Relaxed structures: F-43m LiZnN(110) on R-3m B(01-12)

3 cells of LiZnN(110) on 2 of B(01-12), with [001] along [2-1-10]; the film is strained by +0.8% and −2.3% in the plane and +0.9% along its normal. The learned potential PET-MAD placed the film on the substrate, for up to three pairs of terminations. DFT then relaxed up to 6 Å on each side of the interface, with the rest of the substrate held and the rest of the film rigid, and the same atoms of each slab alone.

The interface (120 B, 39 Li, 39 N and 39 Zn atoms), relaxed in r2SCAN+rVV10:
237
Lattice="4.896 0 0 0 10.0747 0 0 0 53.76" pbc="T T F"
B 2.45 2.429 7.228
B 2.45 7.467 7.228
B 1.639 3.79 7.578
B 3.258 3.792 7.574
B 1.639 8.828 7.578
B 3.258 8.83 7.574
B 0.881 2.325 8.123
B 4.014 2.328 8.12
B 0.881 7.362 8.123
B 4.014 7.366 8.12
B 2.448 1.377 8.566
B 2.448 6.414 8.566
B 2.449 4.796 8.679
B 2.449 9.834 8.679
B 0.984 3.832 9.169
B 3.911 3.833 9.167
B 0.984 8.869 9.169
B 3.911 8.871 9.167
B 1.583 2.267 9.796
B 3.313 2.269 9.794
B 1.583 7.304 9.796
B 3.313 7.306 9.794
B 2.447 3.778 10.177
B 2.447 8.815 10.177
B 4.895 4.814 10.557
B 4.895 9.851 10.557
B 0.874 1.282 10.945
B 4.024 1.284 10.943
B 0.874 6.319 10.945
B 4.024 6.321 10.943
B 1.443 4.736 11.591
B 3.453 4.736 11.591
B 1.443 9.773 11.591
B 3.453 9.773 11.591
B 0 3.766 12.04
B 0 8.804 12.04
B 0 2.107 12.18
B 0 7.144 12.18
B 1.443 1.138 12.628
B 3.453 1.138 12.628
B 1.443 6.175 12.628
B 3.453 6.175 12.628
B 0.871 4.613 13.288
B 4.025 4.613 13.288
B 0.871 9.65 13.288
B 4.025 9.65 13.288
B 0 1.101 13.66
B 0 6.139 13.66
B 2.448 2.114 14.069
B 2.448 7.152 14.069
B 1.577 3.64 14.441
B 3.319 3.64 14.441
B 1.577 8.677 14.441
B 3.319 8.677 14.441
B 1.005 2.078 15.101
B 3.891 2.078 15.101
B 1.005 7.115 15.101
B 3.891 7.115 15.101
B 2.448 1.108 15.549
B 2.448 6.146 15.549
B 2.448 4.487 15.689
B 2.448 9.524 15.689
B 1.005 3.517 16.138
B 3.891 3.517 16.138
B 1.005 8.554 16.138
B 3.891 8.554 16.138
B 1.577 1.955 16.798
B 3.319 1.955 16.798
B 1.577 6.992 16.798
B 3.319 6.992 16.798
B 2.448 3.481 17.169
B 2.448 8.518 17.169
B 0 4.494 17.579
B 0 9.531 17.579
B 0.871 0.982 17.95
B 4.025 0.982 17.95
B 0.871 6.019 17.95
B 4.025 6.019 17.95
B 1.443 4.457 18.61
B 3.453 4.457 18.61
B 1.443 9.495 18.61
B 3.453 9.495 18.61
B 0 3.488 19.059
B 0 8.525 19.059
B 0 1.828 19.199
B 0 6.866 19.199
B 1.439 0.853 19.638
B 3.46 0.865 19.64
B 1.448 5.894 19.651
B 3.454 5.896 19.667
B 0.879 4.342 20.312
B 4.036 4.344 20.325
B 0.861 9.357 20.292
B 4.012 9.362 20.293
B 0.004 0.812 20.666
B 0.014 5.867 20.689
B 2.481 1.861 21.032
B 2.427 6.835 21.132
B 1.542 8.355 21.436
B 3.277 8.391 21.429
B 1.611 3.389 21.474
B 3.335 3.392 21.511
B 1.031 1.788 22.011
B 3.914 1.79 22.065
B 0.954 6.811 22.149
B 3.848 6.888 22.186
B 2.465 0.816 22.47
B 2.385 9.248 22.63
B 2.446 5.909 22.712
B 2.464 4.181 22.825
B 0.954 3.179 23.125
B 0.821 8.341 23.064
B 3.914 8.416 23.101
B 3.977 3.204 23.208
B 1.593 1.623 23.629
B 3.4 1.609 23.703
B 1.485 6.815 23.914
B 3.216 7.008 23.869
B 2.178 8.567 24.213
B 2.397 2.983 24.303
Zn 0.16 0.565 25.004
Li 2.698 5.045 24.974
N 1.06 6.074 25.154
Zn 0.366 4.217 25.323
Zn 4.359 7.06 25.516
N 1.838 9.298 25.486
Li 2.623 1.067 25.645
N 2.064 3.195 25.718
Li 2.047 7.458 25.996
N 4.338 0.915 27.126
Li 0.794 2.552 27.088
Li 0.916 5.731 27.129
Li 0.632 9.288 27.066
Zn 3.256 2.713 27.211
Zn 3.108 9.35 27.18
N 4.479 4.278 27.321
N 4.262 7.669 27.377
Zn 3.405 5.871 27.589
Zn 0.677 0.89 28.911
Li 3.122 0.919 28.93
Zn 0.692 7.623 28.944
N 1.951 2.556 28.98
Zn 0.745 4.201 28.988
N 1.947 5.928 28.971
Li 3.103 7.709 29.005
N 1.902 9.306 28.952
Li 3.158 4.158 29.064
N 4.388 0.889 30.701
Li 0.712 2.569 30.701
Zn 3.158 2.569 30.701
N 4.388 4.248 30.701
Li 0.712 5.927 30.701
Zn 3.158 5.927 30.701
N 4.388 7.606 30.701
Li 0.712 9.285 30.701
Zn 3.158 9.285 30.701
Zn 0.71 0.89 32.434
Li 3.16 0.89 32.434
N 1.94 2.569 32.434
Zn 0.71 4.248 32.434
Li 3.16 4.248 32.434
N 1.94 5.927 32.434
Zn 0.71 7.606 32.434
Li 3.16 7.606 32.434
N 1.94 9.285 32.434
N 4.388 0.889 34.167
Li 0.712 2.569 34.168
Zn 3.158 2.569 34.168
N 4.388 4.248 34.167
Li 0.712 5.927 34.168
Zn 3.158 5.927 34.168
N 4.388 7.606 34.167
Li 0.712 9.285 34.168
Zn 3.158 9.285 34.168
Zn 0.71 0.89 35.901
Li 3.16 0.89 35.901
N 1.94 2.569 35.901
Zn 0.71 4.248 35.901
Li 3.16 4.248 35.901
N 1.94 5.927 35.901
Zn 0.71 7.606 35.901
Li 3.16 7.606 35.901
N 1.94 9.285 35.901
N 4.388 0.889 37.634
Li 0.712 2.569 37.635
Zn 3.158 2.569 37.634
N 4.388 4.248 37.634
Li 0.712 5.927 37.635
Zn 3.158 5.927 37.634
N 4.388 7.606 37.634
Li 0.712 9.285 37.635
Zn 3.158 9.285 37.634
Zn 0.71 0.89 39.368
Li 3.16 0.89 39.368
N 1.94 2.569 39.368
Zn 0.71 4.248 39.368
Li 3.16 4.248 39.368
N 1.94 5.927 39.368
Zn 0.71 7.606 39.368
Li 3.16 7.606 39.368
N 1.94 9.285 39.368
N 4.388 0.889 41.101
Li 0.712 2.569 41.101
Zn 3.158 2.569 41.101
N 4.388 4.248 41.101
Li 0.712 5.927 41.101
Zn 3.158 5.927 41.101
N 4.388 7.606 41.101
Li 0.712 9.285 41.101
Zn 3.158 9.285 41.101
Zn 0.73 0.891 42.791
N 1.943 2.569 42.809
Zn 0.73 4.249 42.791
N 1.943 5.928 42.809
Zn 0.73 7.607 42.791
N 1.943 9.286 42.809
Li 3.169 0.889 42.852
Li 3.169 4.247 42.852
Li 3.169 7.605 42.852
Li 0.661 2.57 44.456
Li 0.661 5.929 44.456
Li 0.661 9.287 44.456
N 4.38 0.891 44.572
Zn 3.137 2.569 44.635
N 4.38 4.249 44.572
Zn 3.137 5.927 44.635
N 4.38 7.607 44.572
Zn 3.137 9.285 44.635
Zn 0.893 0.891 46.056
Zn 0.893 4.25 46.056
Zn 0.893 7.608 46.056
N 1.904 2.569 46.228
N 1.904 5.927 46.228
N 1.904 9.285 46.228
Li 3.095 0.891 46.641
Li 3.095 4.249 46.641
Li 3.095 7.607 46.641

The strained slab of F-43m LiZnN(110) alone (39 Li, 39 N and 39 Zn atoms), relaxed in r2SCAN+rVV10:
117
Lattice="4.896 0 0 0 10.0747 0 0 0 34.56" pbc="T T F"
Li 3.116 0.838 6.51
Li 3.113 4.196 6.505
Li 3.115 7.555 6.508
N 1.926 2.517 6.94
N 1.926 5.875 6.94
N 1.926 9.233 6.94
Zn 0.916 0.838 7.125
Zn 0.915 4.196 7.127
Zn 0.916 7.554 7.126
Zn 3.168 2.518 8.531
Zn 3.169 5.875 8.53
Zn 3.168 9.233 8.532
N 4.402 0.838 8.605
N 4.402 4.196 8.606
N 4.402 7.554 8.605
Li 0.683 2.517 8.719
Li 0.684 5.875 8.72
Li 0.683 9.233 8.719
Li 3.191 0.838 10.312
Li 3.191 4.196 10.313
Li 3.191 7.553 10.312
Zn 0.755 0.838 10.396
N 1.96 2.517 10.368
Zn 0.755 4.196 10.396
N 1.96 5.875 10.368
Zn 0.755 7.554 10.396
N 1.96 9.233 10.368
N 4.404 0.837 12.08
Li 0.728 2.517 12.08
Zn 3.174 2.517 12.08
N 4.404 4.196 12.08
Li 0.728 5.875 12.08
Zn 3.174 5.875 12.08
N 4.404 7.554 12.08
Li 0.728 9.233 12.08
Zn 3.174 9.233 12.08
Zn 0.726 0.838 13.813
Li 3.176 0.838 13.813
N 1.956 2.517 13.813
Zn 0.726 4.196 13.813
Li 3.176 4.196 13.813
N 1.956 5.875 13.813
Zn 0.726 7.554 13.813
Li 3.176 7.554 13.813
N 1.956 9.233 13.813
N 4.404 0.837 15.547
Li 0.728 2.517 15.547
Zn 3.174 2.517 15.547
N 4.404 4.196 15.547
Li 0.728 5.875 15.547
Zn 3.174 5.875 15.547
N 4.404 7.554 15.547
Li 0.728 9.233 15.547
Zn 3.174 9.233 15.547
Zn 0.726 0.838 17.28
Li 3.176 0.838 17.28
N 1.956 2.517 17.28
Zn 0.726 4.196 17.28
Li 3.176 4.196 17.28
N 1.956 5.875 17.28
Zn 0.726 7.554 17.28
Li 3.176 7.554 17.28
N 1.956 9.233 17.28
N 4.404 0.837 19.014
Li 0.728 2.517 19.014
Zn 3.174 2.517 19.014
N 4.404 4.196 19.014
Li 0.728 5.875 19.014
Zn 3.174 5.875 19.014
N 4.404 7.554 19.014
Li 0.728 9.233 19.014
Zn 3.174 9.233 19.014
Zn 0.726 0.838 20.747
Li 3.176 0.838 20.747
N 1.956 2.517 20.747
Zn 0.726 4.196 20.747
Li 3.176 4.196 20.747
N 1.956 5.875 20.747
Zn 0.726 7.554 20.747
Li 3.176 7.554 20.747
N 1.956 9.233 20.747
N 4.404 0.837 22.48
Li 0.728 2.517 22.48
Zn 3.174 2.517 22.48
N 4.404 4.196 22.48
Li 0.728 5.875 22.48
Zn 3.174 5.875 22.48
N 4.404 7.554 22.48
Li 0.728 9.233 22.48
Zn 3.174 9.233 22.48
Zn 0.746 0.839 24.17
Li 3.185 0.837 24.231
N 1.959 2.517 24.188
Zn 0.746 4.197 24.17
Li 3.185 4.195 24.231
N 1.959 5.875 24.188
Zn 0.746 7.555 24.17
Li 3.185 7.553 24.231
N 1.959 9.234 24.188
Li 0.677 2.518 25.835
Li 0.677 5.876 25.835
Li 0.677 9.235 25.835
N 4.396 0.839 25.951
Zn 3.153 2.517 26.014
N 4.396 4.197 25.951
Zn 3.153 5.875 26.014
N 4.396 7.555 25.951
Zn 3.153 9.233 26.014
Zn 0.909 0.839 27.435
Zn 0.909 4.197 27.435
Zn 0.909 7.556 27.435
N 1.92 2.517 27.607
N 1.92 5.875 27.607
N 1.92 9.233 27.607
Li 3.111 0.838 28.02
Li 3.111 4.197 28.02
Li 3.111 7.555 28.02
